Relaxed point defects in Ba3PdBi2 (Pnma)

Each is one defect in a periodic cell, named by the atoms that it adds and removes. Nearby atoms may have rearranged, and its site needn't be the most stable one. Unless it was free, the lattice is the bulk crystal's, which may come from another functional.

One interstitial H atom (Ba24Bi16HPd8), relaxed in r2SCAN+rVV10 with the lattice free:
49
Lattice="0 9.856 0 -0.0059 0 13.3458 13.7107 -14.7841 -13.3532" pbc="T T T"
Ba 12.162 -8.644 -7.397
Ba 12.162 -3.677 -7.397
Bi 9.663 -6.16 -6.74
Bi 9.602 -1.232 -6.555
Ba 6.109 -6.16 -5.061
Pd 12.117 -6.16 -5.095
Ba 6.138 -1.232 -5.057
Pd 12.002 -11.088 -4.934
Bi 13.463 -13.533 -4.176
Bi 13.463 -8.643 -4.176
Ba 9.949 -8.461 -4.013
Ba 9.949 -3.859 -4.013
H 10.219 -6.16 -2.732
Ba 3.073 1.21 -2.711
Ba 3.073 6.182 -2.711
Bi 6.584 -3.692 -2.606
Bi 6.584 1.228 -2.606
Pd 5.144 3.696 -1.856
Ba 12.713 -6.16 -1.766
Pd 5.149 -1.232 -1.829
Ba 12.917 -11.088 -1.706
Ba 8.495 -6.16 -0.755
Ba 8.436 -1.232 -0.702
Bi 2.743 -1.232 -0.152
Bi 2.728 3.696 -0.19
Bi 10.971 -8.665 0.197
Bi 10.971 -3.655 0.197
Ba 5.271 -3.71 0.599
Ba 5.271 1.246 0.599
Ba 0.735 1.225 1.598
Ba 0.735 6.167 1.598
Pd 8.526 -8.621 1.758
Pd 8.526 -3.699 1.758
Bi 7.086 -6.16 2.51
Bi 7.081 -1.232 2.504
Ba 10.591 -11.088 2.726
Ba 10.591 -6.16 2.695
Ba 3.754 -1.232 3.941
Ba 3.767 3.696 3.955
Bi 0.278 3.696 4.058
Bi 0.264 8.624 4.053
Pd 1.707 1.231 4.836
Pd 1.707 6.161 4.836
Ba 7.594 -3.69 4.967
Ba 7.594 1.226 4.967
Bi 4.116 -3.692 6.506
Bi 4.116 1.228 6.506
Ba 1.57 -1.232 7.268
Ba 1.601 3.696 7.278

Pb in place of one Bi atom (Ba48Bi31PbPd16, charge -1), relaxed in r2SCAN+rVV10:
96
Lattice="0 9.9767 13.078 0 9.9767 -13.078 -13.7262 9.9767 0" pbc="T T T"
Ba -8.458 16.219 -12.414
Bi -6.638 13.719 -10.536
Ba -3.124 13.718 -10.421
Bi -13.514 18.689 -9.083
Ba -9.976 18.72 -9.149
Pd -12.064 16.21 -8.306
Pd -12.053 21.212 -8.302
Ba -6.138 11.222 -8.118
Ba -6.144 16.218 -8.114
Ba -1.563 11.224 -7.195
Pb -9.618 21.204 -6.664
Bi -9.637 16.19 -6.649
Bi -4.102 8.73 -6.423
Bi -4.102 13.72 -6.422
Ba -12.158 13.71 -5.873
Ba -12.13 18.733 -5.888
Ba -12.126 23.668 -5.892
Ba -7.592 13.716 -4.956
Ba -7.617 18.73 -4.971
Pd -1.674 8.729 -4.76
Pd -1.672 13.717 -4.76
Bi -0.245 6.239 -4
Bi -0.268 11.222 -3.981
Bi -0.244 16.209 -4.001
Ba -3.752 6.234 -3.894
Ba -3.757 11.224 -3.893
Ba -3.752 16.215 -3.892
Ba -10.605 11.224 -2.673
Ba -10.606 16.225 -2.677
Ba -10.598 21.201 -2.695
Bi -7.101 11.224 -2.531
Bi -7.101 16.215 -2.54
Bi -7.087 21.2 -2.516
Pd -8.525 8.727 -1.789
Pd -8.524 13.718 -1.789
Pd -8.523 18.705 -1.777
Pd -8.523 23.691 -1.776
Ba -0.747 3.738 -1.588
Ba -0.748 8.726 -1.588
Ba -0.748 13.719 -1.588
Ba -0.747 18.705 -1.587
Ba -5.284 8.731 -0.664
Ba -5.284 13.719 -0.665
Ba -5.284 18.703 -0.651
Bi -10.966 8.732 -0.164
Bi -10.965 13.715 -0.165
Bi -10.958 18.705 -0.134
Bi -10.958 23.697 -0.132
Bi -2.781 6.234 0.133
Bi -2.78 11.223 0.139
Bi -2.78 16.212 0.133
Bi -2.778 21.2 0.139
Ba -8.462 11.222 0.677
Ba -8.457 16.202 0.664
Ba -8.455 21.199 0.664
Ba -12.952 11.226 1.623
Ba -12.975 16.215 1.596
Ba -12.983 21.205 1.587
Ba -12.975 26.194 1.597
Pd -5.208 6.234 1.787
Pd -5.214 11.224 1.78
Pd -5.208 16.214 1.786
Pd -5.213 21.201 1.789
Bi -6.63 8.72 2.524
Bi -6.631 13.724 2.523
Bi -6.636 18.703 2.541
Ba -3.13 8.73 2.664
Ba -3.131 13.717 2.664
Ba -3.122 18.707 2.657
Ba -9.974 13.707 3.925
Ba -9.984 18.705 3.887
Ba -9.985 23.697 3.887
Bi -13.51 13.743 3.991
Bi -13.493 18.714 4.003
Bi -13.494 23.692 4.003
Pd -12.064 16.223 4.772
Pd -12.064 21.204 4.764
Ba -6.158 11.222 4.956
Ba -6.143 16.203 4.962
Ba -1.581 6.23 5.885
Ba -1.595 11.227 5.878
Ba -1.58 16.228 5.882
Bi -9.636 16.237 6.428
Bi -9.633 21.201 6.416
Bi -4.096 8.726 6.659
Bi -4.095 13.723 6.659
Ba -12.157 18.711 7.206
Ba -7.62 13.696 8.106
Ba -7.593 18.711 8.122
Pd -1.671 8.727 8.318
Pd -1.67 13.719 8.318
Bi -0.246 11.224 9.072
Ba -3.753 11.224 9.185
Ba -10.606 16.198 10.403
Bi -7.102 16.209 10.538
Ba -5.284 13.723 12.428

Pb in place of one Bi atom (Ba48Bi31PbPd16, charge +1), relaxed in r2SCAN+rVV10:
96
Lattice="0 9.9767 13.078 0 9.9767 -13.078 -13.7262 9.9767 0" pbc="T T T"
Ba -8.43 16.215 -12.437
Bi -6.624 13.721 -10.538
Ba -3.115 13.714 -10.418
Ba -9.985 18.714 -9.287
Bi -13.49 18.706 -9.074
Pd -12.051 16.216 -8.312
Pd -11.974 21.2 -8.27
Ba -6.132 11.225 -8.119
Ba -6.133 16.227 -8.123
Ba -1.585 11.225 -7.202
Bi -9.652 16.249 -6.691
Pb -9.634 21.203 -6.723
Bi -4.1 8.732 -6.414
Bi -4.1 13.719 -6.414
Ba -12.158 13.728 -5.861
Ba -12.169 18.728 -5.854
Ba -12.172 23.679 -5.853
Ba -7.603 13.724 -4.972
Ba -7.597 18.735 -4.965
Pd -1.687 8.729 -4.762
Pd -1.687 13.72 -4.763
Bi -0.25 6.237 -4.012
Bi -0.268 11.224 -3.985
Bi -0.251 16.215 -4.012
Ba -3.75 6.232 -3.874
Ba -3.758 11.226 -3.875
Ba -3.75 16.219 -3.874
Ba -10.616 11.227 -2.668
Ba -10.616 16.226 -2.669
Ba -10.609 21.202 -2.667
Bi -7.106 11.227 -2.558
Bi -7.105 16.222 -2.566
Bi -7.094 21.203 -2.534
Pd -8.524 8.73 -1.796
Pd -8.524 13.721 -1.795
Pd -8.525 18.711 -1.783
Pd -8.526 23.693 -1.785
Ba -0.751 3.739 -1.591
Ba -0.751 8.726 -1.585
Ba -0.751 13.724 -1.585
Ba -0.751 18.712 -1.592
Ba -5.276 8.728 -0.673
Ba -5.276 13.724 -0.672
Ba -5.28 18.708 -0.659
Bi -10.951 8.729 -0.153
Bi -10.952 13.724 -0.152
Bi -10.949 18.707 -0.13
Bi -10.949 23.699 -0.131
Bi -2.777 6.233 0.129
Bi -2.778 11.225 0.133
Bi -2.777 16.218 0.13
Bi -2.774 21.203 0.131
Ba -8.431 16.212 0.642
Ba -8.426 11.224 0.654
Ba -8.44 21.202 0.656
Ba -12.963 11.226 1.595
Ba -12.982 16.208 1.576
Ba -12.977 21.204 1.576
Ba -12.981 26.199 1.576
Pd -5.198 6.233 1.778
Pd -5.2 11.226 1.767
Pd -5.198 16.218 1.78
Pd -5.202 21.202 1.785
Bi -6.616 8.722 2.515
Bi -6.617 13.728 2.516
Bi -6.624 18.705 2.541
Ba -3.115 8.727 2.652
Ba -3.115 13.724 2.653
Ba -3.115 18.714 2.66
Ba -9.986 13.721 3.795
Ba -9.982 18.701 3.836
Ba -9.981 23.705 3.835
Bi -13.492 13.723 4.004
Bi -13.477 18.706 4.004
Bi -13.476 23.703 4.004
Pd -12.055 16.216 4.766
Pd -12.055 21.205 4.759
Ba -6.117 11.225 4.936
Ba -6.135 16.2 4.957
Ba -1.596 6.229 5.865
Ba -1.594 11.227 5.86
Ba -1.596 16.224 5.866
Bi -9.656 16.18 6.388
Bi -9.646 21.204 6.384
Bi -4.087 8.731 6.661
Bi -4.086 13.72 6.661
Ba -12.162 18.703 7.218
Ba -7.598 13.697 8.113
Ba -7.603 18.706 8.107
Pd -1.676 8.731 8.309
Pd -1.675 13.718 8.309
Bi -0.249 11.226 9.061
Ba -3.747 11.226 9.202
Ba -10.617 16.204 10.407
Bi -7.104 16.208 10.512
Ba -5.281 13.719 12.418

Pb in place of one Bi atom (Ba48Bi31PbPd16, atomic moments summing to 0.6 μB), relaxed in r2SCAN+rVV10:
96
Lattice="0 9.9767 13.078 0 9.9767 -13.078 -13.7262 9.9767 0" pbc="T T T"
Ba -8.439 16.211 -12.433
Bi -6.629 13.718 -10.536
Ba -3.118 13.712 -10.42
Ba -9.989 18.705 -9.243
Bi -13.507 18.705 -9.07
Pd -12.064 16.217 -8.311
Pd -12 21.199 -8.273
Ba -6.136 11.223 -8.118
Ba -6.136 16.218 -8.122
Ba -1.58 11.224 -7.19
Bi -9.646 16.234 -6.669
Pb -9.633 21.202 -6.716
Bi -4.102 8.726 -6.418
Bi -4.103 13.722 -6.418
Ba -12.15 13.719 -5.872
Ba -12.158 18.726 -5.866
Ba -12.16 23.675 -5.864
Ba -7.599 13.724 -4.965
Ba -7.598 18.737 -4.96
Pd -1.677 8.726 -4.761
Pd -1.676 13.718 -4.762
Bi -0.246 6.235 -4.005
Bi -0.262 11.223 -3.981
Bi -0.246 16.213 -4.006
Ba -3.748 6.233 -3.885
Ba -3.75 11.224 -3.887
Ba -3.748 16.215 -3.885
Ba -10.608 11.224 -2.663
Ba -10.609 16.221 -2.661
Ba -10.608 21.201 -2.659
Bi -7.103 16.22 -2.555
Bi -7.103 11.225 -2.547
Bi -7.093 21.202 -2.522
Pd -8.521 8.727 -1.794
Pd -8.522 13.719 -1.794
Pd -8.524 18.709 -1.781
Pd -8.524 23.692 -1.783
Ba -0.744 3.737 -1.59
Ba -0.75 8.726 -1.587
Ba -0.75 13.718 -1.588
Ba -0.743 18.706 -1.589
Ba -5.278 8.727 -0.673
Ba -5.278 13.725 -0.672
Ba -5.279 18.711 -0.654
Bi -10.949 8.731 -0.148
Bi -10.95 13.72 -0.146
Bi -10.951 18.708 -0.124
Bi -10.951 23.695 -0.126
Bi -2.775 6.229 0.132
Bi -2.773 11.224 0.135
Bi -2.774 16.219 0.132
Bi -2.774 21.2 0.137
Ba -8.44 16.21 0.645
Ba -8.447 11.223 0.658
Ba -8.451 21.199 0.66
Ba -12.971 11.226 1.608
Ba -12.988 16.207 1.592
Ba -12.986 21.205 1.588
Ba -12.987 26.2 1.592
Pd -5.199 6.231 1.781
Pd -5.203 11.225 1.768
Pd -5.2 16.219 1.782
Pd -5.205 21.201 1.788
Bi -6.617 8.719 2.518
Bi -6.617 13.728 2.519
Bi -6.63 18.705 2.543
Ba -3.118 8.728 2.653
Ba -3.117 13.721 2.653
Ba -3.117 18.712 2.658
Ba -9.989 13.722 3.835
Ba -9.984 18.702 3.867
Ba -9.983 23.702 3.867
Bi -13.508 13.722 4.007
Bi -13.489 18.705 4.008
Bi -13.488 23.699 4.009
Pd -12.066 16.213 4.765
Pd -12.064 21.203 4.759
Ba -6.122 11.223 4.934
Ba -6.136 16.205 4.957
Ba -1.588 6.232 5.872
Ba -1.588 11.228 5.866
Ba -1.587 16.224 5.871
Bi -9.646 16.192 6.409
Bi -9.643 21.203 6.405
Bi -4.094 8.728 6.664
Bi -4.095 13.719 6.663
Ba -12.151 18.703 7.206
Ba -7.598 13.692 8.118
Ba -7.599 18.705 8.113
Pd -1.668 8.729 8.313
Pd -1.669 13.717 8.312
Bi -0.243 11.225 9.065
Ba -3.747 11.224 9.194
Ba -10.608 16.205 10.415
Bi -7.102 16.206 10.522
Ba -5.28 13.715 12.424

One Pd vacancy (Ba36Bi24Pd11), relaxed in r2SCAN+rVV10:
71
Lattice="0 0 13.078 13.7262 0 0 13.7262 14.9651 13.078" pbc="T T T"
Ba 14.41 1.247 1.631
Pd 8.519 1.247 1.783
Ba 3.726 3.75 3.918
Bi 13.92 3.813 3.981
Ba 7.609 1.247 4.949
Ba 12.136 1.247 5.864
Ba 12.143 6.255 5.884
Bi 4.176 1.247 6.426
Bi 17.822 6.228 6.424
Bi 9.648 3.74 6.662
Ba 15.29 3.753 7.165
Ba 6.143 3.721 8.15
Ba 19.845 8.73 8.15
Pd 12.078 3.734 8.303
Pd 12.07 8.73 8.322
Bi 13.518 1.247 9.035
Bi 13.505 6.227 9.065
Ba 10.005 1.247 9.186
Ba 9.996 6.229 9.193
Ba 3.148 1.247 10.433
Ba 16.856 6.216 10.441
Ba 16.856 11.243 10.441
Bi 6.649 1.247 10.579
Bi 6.629 6.229 10.551
Bi 20.355 11.23 10.551
Pd 5.196 3.739 11.321
Pd 18.93 8.73 11.296
Ba 12.989 3.735 11.47
Ba 12.982 8.73 11.46
Ba 8.433 3.74 12.436
Ba 8.425 8.73 12.419
Ba 22.159 13.719 12.436
Bi 16.5 8.73 12.936
Bi 16.491 3.726 12.985
Bi 16.491 13.733 12.985
Bi 10.96 1.247 13.21
Bi 10.94 6.239 13.168
Bi 10.94 11.22 13.168
Ba 5.293 1.247 13.746
Ba 19.008 6.237 13.734
Ba 19.008 11.222 13.734
Ba 14.451 6.254 14.661
Ba 14.451 11.205 14.661
Pd 8.52 6.24 14.851
Pd 22.246 11.22 14.851
Bi 7.083 3.75 15.621
Bi 20.822 8.73 15.615
Bi 20.809 13.709 15.621
Ba 10.592 3.767 15.719
Ba 10.598 8.73 15.697
Ba 24.318 13.692 15.719
Ba 17.458 8.73 16.971
Ba 17.452 13.709 16.996
Bi 13.955 8.73 17.088
Bi 13.92 13.646 17.059
Pd 15.414 6.273 17.852
Pd 15.414 11.186 17.852
Ba 7.604 6.238 18.027
Ba 21.33 11.221 18.027
Ba 12.143 11.204 18.962
Bi 17.822 11.231 19.502
Bi 23.374 13.719 19.74
Bi 9.626 8.73 19.762
Ba 15.29 13.707 20.243
Ba 15.313 8.73 20.274
Ba 19.869 13.738 21.228
Pd 25.804 13.725 21.381
Bi 13.505 11.233 22.143
Ba 23.722 11.23 22.271
Pd 18.922 13.72 24.399
Ba 12.989 13.724 24.548
